Relaxed structures from a DFT study of an adlayer of NH2 on Si-terminated tetragonal MoSi2(112)

They can include metastable forms and reference structures, such as a clean host or a free molecule. Learned potentials proposed many of the starting structures, and made any amorphous part.

A slab (H34Mo24N17Si60), relaxed in rev-vdW-DF2 with the first 48 atoms held:
135
Lattice="12.8556 0 0 -3.222 9.6417 0 0 0 25" pbc="T T F"
Si 3.178 3.18 6
Si 9.606 3.18 6
Si -0.039 6.394 6
Si 6.389 6.394 6
Si 3.172 9.608 6
Si 9.6 9.608 6
Si 5.609 2.397 6.673
Si 12.036 2.397 6.673
Si 2.392 5.611 6.673
Si 8.82 5.611 6.673
Si -0.825 8.825 6.673
Si 5.603 8.825 6.673
Mo 1.581 1.583 7.321
Mo 8.009 1.583 7.321
Mo 4.793 4.797 7.321
Mo 11.22 4.797 7.321
Mo 1.576 8.011 7.321
Mo 8.004 8.011 7.321
Si 3.982 0.769 7.968
Si 10.41 0.769 7.968
Si 0.765 3.983 7.968
Si 7.193 3.983 7.968
Si 3.977 7.197 7.968
Si 10.404 7.197 7.968
Si 3.196 3.199 8.641
Si 9.624 3.199 8.641
Si -0.02 6.413 8.641
Si 6.407 6.413 8.641
Si 3.191 9.627 8.641
Si 9.619 9.627 8.641
Mo 5.597 2.385 9.289
Mo 12.024 2.385 9.289
Mo 2.38 5.599 9.289
Mo 8.808 5.599 9.289
Mo -0.836 8.813 9.289
Mo 5.591 8.813 9.289
Si 1.57 1.571 9.937
Si 7.997 1.571 9.937
Si 4.781 4.785 9.937
Si 11.209 4.785 9.937
Si 1.564 7.999 9.937
Si 7.992 7.999 9.937
Si 4 0.787 10.609
Si 10.428 0.787 10.609
Si 0.784 4.001 10.609
Si 7.212 4.001 10.609
Si 3.995 7.215 10.609
Si 10.423 7.215 10.609
Mo 9.614 3.184 11.249
Mo -0.02 6.374 11.236
Mo 6.389 6.403 11.227
Mo 3.165 9.609 11.247
Mo 3.166 3.211 11.333
Mo 9.607 9.613 11.261
Si 11.989 2.359 11.881
Si -0.846 8.749 11.878
Si 5.592 2.386 11.964
Si 2.364 5.592 12.044
Si 8.836 5.551 12.039
Si 5.598 8.822 11.976
Si 1.57 1.503 12.436
Si -1.573 4.86 12.496
Si 4.854 4.892 12.5
Si 8.03 1.614 12.594
Si 1.597 7.988 12.6
Si 7.986 7.98 12.642
Mo 3.977 0.742 13.096
Mo 10.46 0.823 13.22
Mo 7.199 4.014 13.197
Mo -2.402 7.248 13.162
Mo 4.004 7.304 13.248
Mo 0.738 3.938 13.311
Si 6.506 0.054 13.743
Si 6.382 6.451 13.749
Si 3.087 2.874 13.912
Si 9.515 9.461 13.911
Si -0.348 6.117 14.29
Si 11.849 2.495 14.419
Si -0.349 8.518 14.412
Si 9.153 2.7 14.451
H 10.56 4.708 14.591
H 4.387 4.847 14.784
Si 5.19 1.647 14.952
N 1.699 2.608 15.044
Si 8.36 5.327 15.015
H 1.408 1.628 15.12
N 6.241 3.111 15.073
N 3.621 4.234 15.126
Si 2.015 5.229 15.088
N 9.86 4.246 15.205
N 2.849 6.792 15.184
N 9.431 6.76 15.157
N 6.603 9.374 15.195
H 2.185 7.559 15.328
Si 5.117 8.317 15.389
H 7.413 8.788 15.412
H 9.03 7.621 15.542
H 7.075 2.795 15.615
H 5.812 3.845 15.642
N -3.134 9.585 15.666
H 10.243 6.512 15.77
H 9.804 0.469 15.915
H 1.671 3.056 15.976
H 3.868 3.804 16.03
H 3.5 6.756 15.996
N 8.729 2.175 16.127
H 10.32 4.132 16.113
N -0.876 5.872 16.074
H -2.247 9.318 16.107
H 12.508 0.723 16.166
N 11.862 2.591 16.209
N -0.374 8.769 16.22
H 6.477 0.017 16.345
H -0.776 4.889 16.349
H 8.223 1.314 16.404
H 6.195 6.402 16.517
N 4.693 1.61 16.642
N 5.411 7.061 16.632
H 0.554 8.952 16.61
N 4.164 9.279 16.611
N 7.722 5.241 16.682
H -0.278 6.421 16.694
H 11.114 2.175 16.767
H -0.195 2.894 16.765
N 1.733 4.793 16.835
H -0.835 8.062 16.797
H 3.844 1.119 16.917
H 8.788 2.838 16.899
H 7.308 4.388 17.052
H 0.962 5.226 17.335
H 5.318 1.789 17.427
H 2.574 4.902 17.41
H 8.301 5.676 17.402
H 4.05 8.814 17.514
H 5.471 7.408 17.594

A slab (H34Mo24N17Si60), relaxed in rev-vdW-DF2 with the first 48 atoms held:
135
Lattice="12.8556 0 0 -3.222 9.6417 0 0 0 25" pbc="T T F"
Si 3.178 3.18 6
Si 9.606 3.18 6
Si -0.039 6.394 6
Si 6.389 6.394 6
Si 3.172 9.608 6
Si 9.6 9.608 6
Si 5.609 2.397 6.673
Si 12.036 2.397 6.673
Si 2.392 5.611 6.673
Si 8.82 5.611 6.673
Si -0.825 8.825 6.673
Si 5.603 8.825 6.673
Mo 1.581 1.583 7.321
Mo 8.009 1.583 7.321
Mo 4.793 4.797 7.321
Mo 11.22 4.797 7.321
Mo 1.576 8.011 7.321
Mo 8.004 8.011 7.321
Si 3.982 0.769 7.968
Si 10.41 0.769 7.968
Si 0.765 3.983 7.968
Si 7.193 3.983 7.968
Si 3.977 7.197 7.968
Si 10.404 7.197 7.968
Si 3.196 3.199 8.641
Si 9.624 3.199 8.641
Si -0.02 6.413 8.641
Si 6.407 6.413 8.641
Si 3.191 9.627 8.641
Si 9.619 9.627 8.641
Mo 5.597 2.385 9.289
Mo 12.024 2.385 9.289
Mo 2.38 5.599 9.289
Mo 8.808 5.599 9.289
Mo -0.836 8.813 9.289
Mo 5.591 8.813 9.289
Si 1.57 1.571 9.937
Si 7.997 1.571 9.937
Si 4.781 4.785 9.937
Si 11.209 4.785 9.937
Si 1.564 7.999 9.937
Si 7.992 7.999 9.937
Si 4 0.787 10.609
Si 10.428 0.787 10.609
Si 0.784 4.001 10.609
Si 7.212 4.001 10.609
Si 3.995 7.215 10.609
Si 10.423 7.215 10.609
Mo 3.178 3.199 11.224
Mo 9.611 3.177 11.233
Mo -0.037 6.4 11.222
Mo 6.398 6.396 11.222
Mo 3.172 9.607 11.234
Mo 9.593 9.603 11.19
Si -0.905 8.837 11.944
Si 12.052 2.315 11.97
Si 5.547 2.415 11.988
Si 8.834 5.572 11.981
Si 5.604 8.82 11.98
Si 2.394 5.563 12.077
Si 4.854 4.864 12.472
Si 8.058 1.628 12.631
Si -1.61 4.847 12.551
Si 1.607 8.003 12.553
Si 8.022 8.007 12.572
Si 1.555 1.559 12.679
Mo 4.024 0.768 13.121
Mo 7.226 3.999 13.148
Mo 10.452 0.757 13.184
Mo 0.78 4.042 13.205
Mo 10.423 7.24 13.159
Mo 4.011 7.274 13.232
Si 6.562 0.009 13.719
Si 6.372 6.454 13.726
Si 9.304 9.295 14.192
Si 9.27 2.848 14.342
Si -0.381 6.063 14.278
N 0.904 0.921 14.388
Si 11.631 2.934 14.431
Si -0.223 8.448 14.399
Si 2.856 2.656 14.53
H 4.316 4.777 14.644
Si 5.336 1.618 14.937
Si 8.214 5.363 14.898
H 1.663 0.587 14.991
H 0.49 1.667 14.962
N 6.326 3.122 15.032
Si 1.99 5.068 15.122
N 9.546 6.487 15.062
N 2.787 6.703 15.136
N 6.512 9.378 15.123
N 3.66 4.222 15.237
H 2.105 7.456 15.286
Si 5.086 8.284 15.392
H 7.3 8.818 15.48
H 7.174 2.864 15.587
H 5.841 3.851 15.562
H 10.362 6.096 15.621
H 9.175 7.281 15.623
H 9.68 0.517 15.791
N -0.907 5.806 16.012
H 3.409 6.697 15.965
N 9.091 9.021 16.01
N 8.898 2.369 16.056
N 2.42 2.07 16.203
N 11.894 2.654 16.171
H 4.055 4.121 16.179
N -0.332 8.728 16.171
H 2.756 0.082 16.421
H 6.594 0.057 16.402
H 11.972 0.248 16.443
H 8.403 1.529 16.383
H -0.833 4.851 16.365
H 6.253 6.385 16.382
H -2.84 8.866 16.427
H 1.663 2.605 16.636
N 7.925 5.117 16.629
N 5.47 7.005 16.596
N 5.135 1.417 16.687
H 11.076 2.433 16.746
H -0.213 3.118 16.69
H 8.873 3.121 16.748
H -0.519 6.456 16.696
H -0.991 8.172 16.722
N 4.22 9.201 16.661
H 3.242 2.162 16.812
N 1.6 4.803 16.871
H 4.666 0.568 17.015
H 7.168 4.581 17.046
H 5.906 1.661 17.31
H 1.034 5.533 17.299
H 8.257 5.834 17.273
H 2.434 4.698 17.456
H 5.627 7.361 17.544
H 4.008 8.659 17.501

A slab (H40Mo24N20Si60), relaxed in rev-vdW-DF2 with the first 48 atoms held:
144
Lattice="12.8556 0 0 -3.222 9.6417 0 0 0 25" pbc="T T F"
Si 3.178 3.18 6
Si 9.606 3.18 6
Si -0.039 6.394 6
Si 6.389 6.394 6
Si 3.172 9.608 6
Si 9.6 9.608 6
Si 5.609 2.397 6.673
Si 12.036 2.397 6.673
Si 2.392 5.611 6.673
Si 8.82 5.611 6.673
Si -0.825 8.825 6.673
Si 5.603 8.825 6.673
Mo 1.581 1.583 7.321
Mo 8.009 1.583 7.321
Mo 4.793 4.797 7.321
Mo 11.22 4.797 7.321
Mo 1.576 8.011 7.321
Mo 8.004 8.011 7.321
Si 3.982 0.769 7.968
Si 10.41 0.769 7.968
Si 0.765 3.983 7.968
Si 7.193 3.983 7.968
Si 3.977 7.197 7.968
Si 10.404 7.197 7.968
Si 3.196 3.199 8.641
Si 9.624 3.199 8.641
Si -0.02 6.413 8.641
Si 6.407 6.413 8.641
Si 3.191 9.627 8.641
Si 9.619 9.627 8.641
Mo 5.597 2.385 9.289
Mo 12.024 2.385 9.289
Mo 2.38 5.599 9.289
Mo 8.808 5.599 9.289
Mo -0.836 8.813 9.289
Mo 5.591 8.813 9.289
Si 1.57 1.571 9.937
Si 7.997 1.571 9.937
Si 4.781 4.785 9.937
Si 11.209 4.785 9.937
Si 1.564 7.999 9.937
Si 7.992 7.999 9.937
Si 4 0.787 10.609
Si 10.428 0.787 10.609
Si 0.784 4.001 10.609
Si 7.212 4.001 10.609
Si 3.995 7.215 10.609
Si 10.423 7.215 10.609
Mo -0.03 6.391 11.248
Mo 6.396 6.404 11.219
Mo 3.179 9.618 11.229
Mo 9.607 9.6 11.22
Mo 3.171 3.201 11.312
Mo 9.6 3.163 11.264
Si -0.878 8.758 11.949
Si 5.576 8.762 11.96
Si 5.531 2.344 12.087
Si 11.98 2.353 12.055
Si 8.769 5.536 12.083
Si 2.36 5.613 12.085
Si 1.547 1.559 12.381
Si 7.991 1.55 12.445
Si -1.605 4.84 12.446
Si 4.84 4.901 12.438
Si 8.075 8.027 12.381
Si 1.66 8.075 12.44
Mo 3.9 0.657 13.158
Mo 10.44 0.709 13.207
Mo 10.428 7.2 13.235
Mo 4.022 7.284 13.238
Mo 0.771 4.043 13.264
Mo 7.167 3.979 13.26
Si 2.872 2.813 13.908
Si 9.146 2.439 14.296
Si -0.39 6.012 14.339
Si 9.213 9.099 14.346
Si 2.888 9.596 14.281
Si 5.93 5.914 14.437
H 7.865 7.327 14.382
H 1.057 1.411 14.456
H 4.684 4.232 14.531
H 10.674 4.248 14.525
H 1.532 7.61 14.514
Si -0.677 8.546 14.536
Si 5.777 8.672 14.569
N 3.755 4.012 14.948
Si 6.613 2.221 14.966
Si 2.253 5.067 15
N 7.011 7.272 14.963
N 0.673 7.369 15.024
N 0.446 0.881 15.11
Si 11.679 1.733 15.088
N 9.966 3.816 15.15
Si 8.488 4.899 15.099
N 9.557 6.33 15.138
N 3.271 1.585 15.168
N -0.206 3.26 15.16
N 3.162 6.58 15.203
H 2.674 0.98 15.731
H 0.588 3.007 15.75
H -0.681 4.008 15.687
H 10.356 5.942 15.66
H 2.797 7.397 15.741
H 4.084 1.857 15.755
H 3.935 6.214 15.777
H 9.229 7.108 15.758
N 8.257 1.942 15.868
H 3.969 3.674 15.888
H 7.317 7.172 15.934
H 0.989 0.646 15.955
H 0.889 7.268 16.016
H 10.368 3.597 16.076
N -0.864 5.666 16.141
N 2.493 9.137 16.119
H 8.429 0.962 16.208
N 8.799 8.664 16.208
N 5.47 5.649 16.254
N -1.038 8.896 16.35
H 1.558 9.505 16.316
N 5.406 8.89 16.375
H 7.835 8.923 16.398
N 5.64 2.538 16.482
H 8.432 2.598 16.636
H 0.011 5.412 16.638
H -1.143 6.549 16.582
H 6.36 5.371 16.691
H 5.337 6.579 16.676
H -1.851 8.398 16.72
H 4.507 8.501 16.667
N 11.138 1.838 16.797
H 5.596 3.526 16.757
N 1.857 4.813 16.752
H 3.111 9.64 16.762
N 8.146 4.894 16.874
H 9.327 9.249 16.858
H -0.255 8.724 16.987
H 10.459 1.164 17.148
H 1.632 3.873 17.086
H 6.107 8.575 17.052
H 5.887 1.975 17.299
H 7.648 4.138 17.341
H 2.61 5.162 17.355
H 11.859 1.989 17.506
H 8.916 5.209 17.469

A slab (H40Mo24N20Si60), relaxed in rev-vdW-DF2 with the first 48 atoms held:
144
Lattice="12.8556 0 0 -3.222 9.6417 0 0 0 25" pbc="T T F"
Si 3.178 3.18 6
Si 9.606 3.18 6
Si -0.039 6.394 6
Si 6.389 6.394 6
Si 3.172 9.608 6
Si 9.6 9.608 6
Si 5.609 2.397 6.673
Si 12.036 2.397 6.673
Si 2.392 5.611 6.673
Si 8.82 5.611 6.673
Si -0.825 8.825 6.673
Si 5.603 8.825 6.673
Mo 1.581 1.583 7.321
Mo 8.009 1.583 7.321
Mo 4.793 4.797 7.321
Mo 11.22 4.797 7.321
Mo 1.576 8.011 7.321
Mo 8.004 8.011 7.321
Si 3.982 0.769 7.968
Si 10.41 0.769 7.968
Si 0.765 3.983 7.968
Si 7.193 3.983 7.968
Si 3.977 7.197 7.968
Si 10.404 7.197 7.968
Si 3.196 3.199 8.641
Si 9.624 3.199 8.641
Si -0.02 6.413 8.641
Si 6.407 6.413 8.641
Si 3.191 9.627 8.641
Si 9.619 9.627 8.641
Mo 5.597 2.385 9.289
Mo 12.024 2.385 9.289
Mo 2.38 5.599 9.289
Mo 8.808 5.599 9.289
Mo -0.836 8.813 9.289
Mo 5.591 8.813 9.289
Si 1.57 1.571 9.937
Si 7.997 1.571 9.937
Si 4.781 4.785 9.937
Si 11.209 4.785 9.937
Si 1.564 7.999 9.937
Si 7.992 7.999 9.937
Si 4 0.787 10.609
Si 10.428 0.787 10.609
Si 0.784 4.001 10.609
Si 7.212 4.001 10.609
Si 3.995 7.215 10.609
Si 10.423 7.215 10.609
Mo 6.379 6.42 11.223
Mo 9.631 9.593 11.235
Mo 3.2 3.177 11.331
Mo 9.615 3.186 11.306
Mo -0.029 6.404 11.275
Mo 3.174 9.637 11.254
Si 12.047 2.321 11.998
Si 2.328 5.605 11.963
Si 8.741 5.6 12.026
Si -0.85 8.761 11.975
Si 5.513 8.761 12.007
Si 5.552 2.336 12.057
Si 1.598 1.519 12.399
Si 7.996 1.574 12.428
Si 4.833 4.915 12.418
Si 1.67 8.096 12.432
Si 8.062 8.05 12.367
Si 11.218 4.804 12.494
Mo 10.442 0.743 13.196
Mo 0.766 3.993 13.19
Mo 7.158 4.022 13.239
Mo 10.421 7.176 13.229
Mo 3.963 7.163 13.289
Mo 3.984 0.718 13.389
Si 9.423 2.9 13.792
Si 2.792 2.823 13.961
Si -0.388 5.944 14.259
H 7.849 7.041 14.282
H 1.529 7.368 14.425
Si 9.197 9.038 14.366
H 1.008 1.364 14.478
Si 2.536 5.319 14.541
Si -0.678 8.504 14.55
Si 6.078 8.665 14.541
H 7.785 0.761 14.65
H 4.724 4.104 14.551
Si 5.738 5.921 14.556
Si 6.147 2.473 14.773
N 3.751 4.008 14.921
N 7.033 7.145 14.917
N 0.653 7.274 14.984
N 0.396 0.834 15.131
Si 11.655 1.704 15.083
N -0.242 3.226 15.083
N 9.526 6.157 15.081
Si 8.329 4.811 15.23
Si 2.287 9.54 15.204
N 7.027 0.983 15.333
N 3.094 1.648 15.307
N 3.279 8.056 15.29
H -0.815 4.004 15.393
H 10.36 5.783 15.55
N 9.65 3.578 15.571
H 9.261 6.953 15.714
H 2.524 0.968 15.81
H 0.497 3.139 15.793
H 4.1 8.364 15.845
H 3.843 1.963 15.939
H 3.821 3.789 15.912
H 7.386 7.079 15.879
H 2.857 7.311 15.877
H 0.926 0.586 15.979
H 10.485 4.048 15.966
H 0.88 7.24 15.977
N -0.928 5.548 16.146
H 9.43 2.795 16.204
N 8.826 8.537 16.188
H 7.477 0.965 16.254
N 5.283 5.717 16.326
N -1.039 8.82 16.34
N 5.746 8.956 16.33
N 2.284 5.599 16.357
N 5.59 2.817 16.467
H 7.87 8.726 16.497
H 4.465 6.266 16.589
H -1.111 6.437 16.624
H 9.356 0.194 16.687
H 5.49 3.827 16.679
H -0.25 5.055 16.735
H 1.345 5.577 16.742
H -1.753 8.219 16.748
N 11.092 1.669 16.825
H -0.181 8.816 16.911
H 9.445 8.996 16.856
N 1.763 9.502 16.927
H 2.908 5.098 16.992
N 7.902 5.145 16.96
H 6.065 5.916 16.959
H 5.885 8.201 17.006
H 6.076 2.33 17.221
H 4.602 0.712 17.339
H 11.448 0.871 17.35
H 11.358 2.504 17.359
H 7.397 4.386 17.425
H 8.75 5.33 17.505
H 2.464 9.121 17.569

A slab (H40Mo24N20Si60), relaxed in rev-vdW-DF2 with the first 48 atoms held:
144
Lattice="12.8556 0 0 -3.222 9.6417 0 0 0 25" pbc="T T F"
Si 3.178 3.18 6
Si 9.606 3.18 6
Si -0.039 6.394 6
Si 6.389 6.394 6
Si 3.172 9.608 6
Si 9.6 9.608 6
Si 5.609 2.397 6.673
Si 12.036 2.397 6.673
Si 2.392 5.611 6.673
Si 8.82 5.611 6.673
Si -0.825 8.825 6.673
Si 5.603 8.825 6.673
Mo 1.581 1.583 7.321
Mo 8.009 1.583 7.321
Mo 4.793 4.797 7.321
Mo 11.22 4.797 7.321
Mo 1.576 8.011 7.321
Mo 8.004 8.011 7.321
Si 3.982 0.769 7.968
Si 10.41 0.769 7.968
Si 0.765 3.983 7.968
Si 7.193 3.983 7.968
Si 3.977 7.197 7.968
Si 10.404 7.197 7.968
Si 3.196 3.199 8.641
Si 9.624 3.199 8.641
Si -0.02 6.413 8.641
Si 6.407 6.413 8.641
Si 3.191 9.627 8.641
Si 9.619 9.627 8.641
Mo 5.597 2.385 9.289
Mo 12.024 2.385 9.289
Mo 2.38 5.599 9.289
Mo 8.808 5.599 9.289
Mo -0.836 8.813 9.289
Mo 5.591 8.813 9.289
Si 1.57 1.571 9.937
Si 7.997 1.571 9.937
Si 4.781 4.785 9.937
Si 11.209 4.785 9.937
Si 1.564 7.999 9.937
Si 7.992 7.999 9.937
Si 4 0.787 10.609
Si 10.428 0.787 10.609
Si 0.784 4.001 10.609
Si 7.212 4.001 10.609
Si 3.995 7.215 10.609
Si 10.423 7.215 10.609
Mo 6.377 6.41 11.232
Mo 9.621 9.594 11.23
Mo 3.184 3.184 11.337
Mo 9.624 3.182 11.29
Mo -0.037 6.394 11.271
Mo 3.173 9.633 11.258
Si 12.034 2.309 12.016
Si 5.554 2.351 12.012
Si 8.745 5.6 12.02
Si -0.868 8.76 11.966
Si 5.542 8.759 11.994
Si 2.334 5.592 12.098
Si 1.582 1.52 12.395
Si 8.005 1.569 12.411
Si 4.81 4.901 12.431
Si 1.647 8.071 12.421
Si 8.052 8.052 12.373
Si 11.223 4.812 12.489
Mo 10.416 0.718 13.203
Mo 7.168 4.008 13.205
Mo 10.397 7.179 13.234
Mo 4.011 0.709 13.286
Mo 0.744 3.991 13.268
Mo 3.978 7.279 13.295
Si 9.467 2.916 13.736
Si 2.845 2.782 13.936
Si -0.479 5.927 14.325
H 7.896 7.206 14.342
Si 5.909 5.9 14.404
H 1.462 7.396 14.421
Si 9.161 9.028 14.391
H 1 1.327 14.46
H 4.474 4.424 14.541
Si -0.684 8.498 14.526
Si 2.821 9.316 14.458
Si 5.865 8.639 14.608
Si 6.108 2.397 14.699
H 8.164 1.107 14.751
N 7.029 7.213 14.91
N 3.66 3.99 15.004
N 0.598 7.252 14.972
N 0.394 0.808 15.128
Si 11.624 1.669 15.098
Si 2.144 4.997 15.051
N 9.467 6.198 15.112
N 7.205 1.032 15.172
N 3.154 1.565 15.25
N -0.237 3.173 15.159
Si 8.368 4.769 15.188
N 3.088 6.489 15.244
N 9.793 3.647 15.415
H 10.296 5.855 15.596
H 0.554 2.907 15.749
H -0.679 3.94 15.67
H 10.616 4.202 15.728
H 9.188 6.992 15.744
H 2.566 0.907 15.763
H 3.882 6.123 15.807
H 2.68 7.246 15.817
H 3.916 1.848 15.888
H 3.959 3.683 15.93
H 7.282 7.113 15.894
H 0.926 0.597 15.982
H 0.851 7.261 15.961
H 9.703 2.894 16.125
N -0.959 5.562 16.139
H 7.317 0.867 16.171
N 5.42 5.684 16.218
N 8.795 8.563 16.223
N -1.036 8.818 16.337
N 2.306 8.944 16.253
N 5.569 2.639 16.428
N 5.772 8.911 16.448
H 7.814 8.628 16.522
H 1.541 9.567 16.522
H -0.077 5.335 16.644
H -1.278 6.428 16.588
H 5.357 6.628 16.622
H 9.079 0.247 16.734
H 6.271 5.339 16.702
H -1.862 8.327 16.687
N 11.049 1.698 16.814
H 5.523 3.595 16.789
N 1.733 4.758 16.804
H 9.314 9.142 16.883
N 7.949 4.845 16.951
H 4.989 8.504 16.967
H -0.255 8.627 16.971
H 3.034 9.05 16.968
H 5.918 2.006 17.148
H 1.535 3.814 17.142
H 10.931 0.804 17.285
H 7.69 3.936 17.343
H 11.552 2.332 17.442
H 2.467 5.137 17.411
H 8.722 5.218 17.511

A slab (H40Mo24N20Si60), relaxed in rev-vdW-DF2 with the first 48 atoms held:
144
Lattice="12.8556 0 0 -3.222 9.6417 0 0 0 25" pbc="T T F"
Si 3.178 3.18 6
Si 9.606 3.18 6
Si -0.039 6.394 6
Si 6.389 6.394 6
Si 3.172 9.608 6
Si 9.6 9.608 6
Si 5.609 2.397 6.673
Si 12.036 2.397 6.673
Si 2.392 5.611 6.673
Si 8.82 5.611 6.673
Si -0.825 8.825 6.673
Si 5.603 8.825 6.673
Mo 1.581 1.583 7.321
Mo 8.009 1.583 7.321
Mo 4.793 4.797 7.321
Mo 11.22 4.797 7.321
Mo 1.576 8.011 7.321
Mo 8.004 8.011 7.321
Si 3.982 0.769 7.968
Si 10.41 0.769 7.968
Si 0.765 3.983 7.968
Si 7.193 3.983 7.968
Si 3.977 7.197 7.968
Si 10.404 7.197 7.968
Si 3.196 3.199 8.641
Si 9.624 3.199 8.641
Si -0.02 6.413 8.641
Si 6.407 6.413 8.641
Si 3.191 9.627 8.641
Si 9.619 9.627 8.641
Mo 5.597 2.385 9.289
Mo 12.024 2.385 9.289
Mo 2.38 5.599 9.289
Mo 8.808 5.599 9.289
Mo -0.836 8.813 9.289
Mo 5.591 8.813 9.289
Si 1.57 1.571 9.937
Si 7.997 1.571 9.937
Si 4.781 4.785 9.937
Si 11.209 4.785 9.937
Si 1.564 7.999 9.937
Si 7.992 7.999 9.937
Si 4 0.787 10.609
Si 10.428 0.787 10.609
Si 0.784 4.001 10.609
Si 7.212 4.001 10.609
Si 3.995 7.215 10.609
Si 10.423 7.215 10.609
Mo 6.378 6.409 11.242
Mo 9.617 9.59 11.232
Mo 3.18 3.187 11.333
Mo 9.623 3.181 11.303
Mo -0.028 6.394 11.263
Mo 3.176 9.632 11.252
Si 5.56 8.768 11.918
Si 5.555 2.348 11.988
Si 8.753 5.609 12.008
Si -0.867 8.77 11.967
Si 12.017 2.296 12.066
Si 2.325 5.597 12.082
Si 1.573 1.52 12.399
Si 8.011 1.561 12.426
Si 4.807 4.885 12.418
Si 8.061 8.037 12.417
Si 1.638 8.082 12.413
Si 11.238 4.809 12.499
Mo 10.389 0.68 13.212
Mo 7.167 3.994 13.179
Mo 10.442 7.175 13.216
Mo 4.026 0.721 13.281
Mo 0.754 3.993 13.278
Mo 3.99 7.305 13.289
Si 9.409 2.964 13.779
Si 2.85 2.796 13.925
Si -0.434 5.935 14.345
H 0.867 1.352 14.449
Si 5.854 5.982 14.361
H 7.902 7.283 14.421
H 1.494 7.42 14.414
Si 9.146 9.013 14.438
Si -0.663 8.514 14.524
Si 5.643 8.781 14.498
Si 2.833 9.356 14.461
H 4.538 4.388 14.561
Si 6.092 2.406 14.712
H 8.191 1.21 14.822
N 3.686 3.994 14.989
Si 2.171 5.009 15.047
N 9.695 6.049 15.036
N 0.631 7.275 14.964
N 0.325 0.803 15.143
Si 8.187 5.119 15.051
N 7.322 6.728 15.079
N 7.236 1.097 15.243
N 3.134 1.574 15.225
N -0.185 3.176 15.202
N 3.113 6.507 15.223
Si 11.511 1.775 15.259
H 10.455 5.497 15.428
N 10.105 3.095 15.512
H 2.516 0.936 15.725
H 0.622 2.875 15.749
H -0.6 3.955 15.729
H 9.531 6.817 15.737
H 3.903 6.137 15.801
H 2.696 7.255 15.801
H 3.886 1.839 15.883
H 3.934 3.671 15.924
H 7.173 7.243 15.944
H 0.925 0.603 15.954
H 10.362 3.957 16.018
H 0.88 7.284 15.953
H 9.387 2.639 16.087
H 7.351 0.883 16.233
N -0.887 5.575 16.165
N 5.392 5.673 16.218
N 8.93 8.414 16.237
N 2.348 8.961 16.248
N 5.782 8.819 16.293
N -0.98 8.858 16.334
N 5.527 2.626 16.446
H 1.621 9.616 16.546
H 6.215 5.21 16.64
H -1.323 6.392 16.601
H 5.46 6.606 16.648
H 7.989 8.541 16.619
H 0.001 5.431 16.679
H -1.72 8.267 16.717
H 6.315 9.604 16.699
H 5.461 3.572 16.826
N 8.054 4.665 16.771
N 1.803 4.795 16.803
H 9.513 8.983 16.849
H 5.067 8.482 16.939
H -0.15 8.726 16.921
N 11.223 1.402 17.021
H 7.793 3.72 17.043
H 3.095 9.017 16.95
H 5.92 2.005 17.153
H 1.455 3.903 17.159
H 2.59 5.078 17.395
H 11.921 0.877 17.546
H 8.682 5.09 17.455
H 10.996 2.235 17.571
